Relaxed structures: Pm-3m SrHg(110) on Fm-3m Cu(100)

3 cells of SrHg(110) on 10 of Cu(100), with [1-10] along [01-3]; the film is strained by +1.1% and −4.7% in the plane and +1.8% along its normal. The learned potential PET-MAD placed the film on the substrate, for up to three pairs of terminations. DFT then relaxed up to 6 Å on each side of the interface, with the rest of the substrate held and the rest of the film rigid, and the same atoms of each slab alone.

The interface (70 Cu, 15 Hg and 15 Sr atoms), relaxed in r2SCAN+rVV10:
100
Lattice="2.5239 5.0479 0 -10.0957 5.0479 0 0 0 38.4" pbc="T T F"
Cu -2.524 2.523 7.026
Cu 0 2.523 7.026
Cu -7.572 5.047 7.026
Cu -5.048 5.047 7.026
Cu -2.524 5.047 7.026
Cu 0 5.047 7.026
Cu 2.524 5.047 7.026
Cu -7.572 7.571 7.026
Cu -5.048 7.571 7.026
Cu -2.524 7.571 7.026
Cu -1.263 1.261 8.744
Cu -6.311 3.784 8.744
Cu -3.787 3.784 8.744
Cu -1.263 3.784 8.744
Cu 1.261 3.785 8.744
Cu -8.834 6.308 8.744
Cu -6.31 6.308 8.744
Cu -3.787 6.308 8.744
Cu -1.263 6.308 8.744
Cu -6.31 8.832 8.744
Cu 0.001 0.001 10.522
Cu -5.047 2.525 10.522
Cu -2.523 2.525 10.522
Cu 0.001 2.525 10.522
Cu -7.571 5.049 10.522
Cu -5.047 5.049 10.522
Cu -2.523 5.049 10.522
Cu 0.001 5.049 10.522
Cu -7.571 7.573 10.522
Cu -5.047 7.573 10.522
Cu -1.262 1.262 12.276
Cu -6.31 3.786 12.276
Cu -3.786 3.786 12.276
Cu -1.262 3.786 12.276
Cu 1.262 3.786 12.276
Cu -8.834 6.31 12.276
Cu -6.31 6.31 12.276
Cu -3.786 6.31 12.276
Cu -1.262 6.31 12.276
Cu -6.31 8.834 12.276
Cu -7.569 5.043 14.033
Cu -7.566 7.574 14.033
Cu -0.012 0.011 14.06
Cu -2.539 2.532 14.076
Cu -0.022 2.538 14.051
Cu -5.03 5.031 14.064
Cu -2.519 5.045 14.077
Cu -0.013 5.061 14.064
Cu -5.027 7.553 14.061
Cu -2.515 7.561 14.077
Cu -1.285 1.291 15.831
Cu -6.3 3.797 15.828
Cu 1.234 3.774 15.804
Cu -8.809 6.341 15.784
Cu -6.325 6.281 15.803
Cu -6.296 8.827 15.771
Cu -3.777 3.779 15.887
Cu -1.266 3.801 15.87
Cu -3.77 6.272 15.858
Cu -1.265 6.302 15.897
Cu -10.085 5.051 17.39
Cu -5.065 7.555 17.459
Cu -5.071 2.543 17.614
Cu -2.477 2.511 17.641
Cu 0.075 2.469 17.621
Cu 0.021 5.019 17.648
Cu -7.635 5.055 17.614
Cu -5.126 5.059 17.645
Cu -7.53 7.626 17.587
Cu -2.543 5.051 17.711
Hg -0.954 3.342 19.849
Hg -7.493 6.488 19.943
Hg -4.061 4.828 20.007
Sr 2.117 4.865 20.139
Sr -1.21 6.568 20.223
Sr -4.537 8.244 20.164
Sr 0.883 2.35 22.822
Sr -2.464 4.035 22.908
Sr -5.837 5.714 22.87
Hg -6.269 9.085 22.945
Hg 0.493 5.702 22.982
Hg -2.905 7.406 22.985
Hg -0.79 3.19 25.717
Hg -4.156 4.873 25.717
Sr 2.154 4.873 25.717
Hg -7.521 6.556 25.717
Sr -1.211 6.556 25.717
Sr -4.576 8.238 25.717
Sr 0.894 2.351 28.515
Sr -2.471 4.034 28.515
Sr -5.836 5.717 28.515
Hg 0.474 5.718 28.597
Hg -2.892 7.401 28.597
Hg -6.257 9.083 28.597
Hg -0.792 3.191 31.267
Hg -4.157 4.873 31.267
Hg -7.522 6.556 31.267
Sr 2.155 4.876 31.394
Sr -1.211 6.559 31.394
Sr -4.576 8.241 31.394

The strained slab of Pm-3m SrHg(110) alone (15 Hg and 15 Sr atoms), relaxed in r2SCAN+rVV10:
30
Lattice="2.5239 5.0479 0 -10.0957 5.0479 0 0 0 25.6" pbc="T T F"
Sr 2.154 4.871 7.114
Sr -1.213 6.553 7.132
Sr -4.577 8.235 7.116
Hg -0.799 3.187 7.252
Hg -4.152 4.865 7.255
Hg -7.522 6.551 7.251
Hg 0.475 5.707 9.925
Hg -2.9 7.394 9.926
Hg -6.261 9.074 9.919
Sr 0.892 2.343 10.011
Sr -2.474 4.026 10.017
Sr -5.84 5.708 10.011
Hg -0.794 3.18 12.809
Hg -4.16 4.863 12.809
Sr 2.15 4.863 12.809
Hg -7.525 6.545 12.809
Sr -1.215 6.545 12.809
Sr -4.58 8.228 12.809
Sr 0.89 2.341 15.607
Sr -2.475 4.024 15.607
Sr -5.84 5.706 15.607
Hg 0.469 5.708 15.689
Hg -2.896 7.391 15.689
Hg -6.261 9.073 15.689
Hg -0.796 3.18 18.359
Hg -4.161 4.863 18.359
Hg -7.526 6.546 18.359
Sr 2.151 4.866 18.486
Sr -1.215 6.549 18.486
Sr -4.58 8.231 18.486
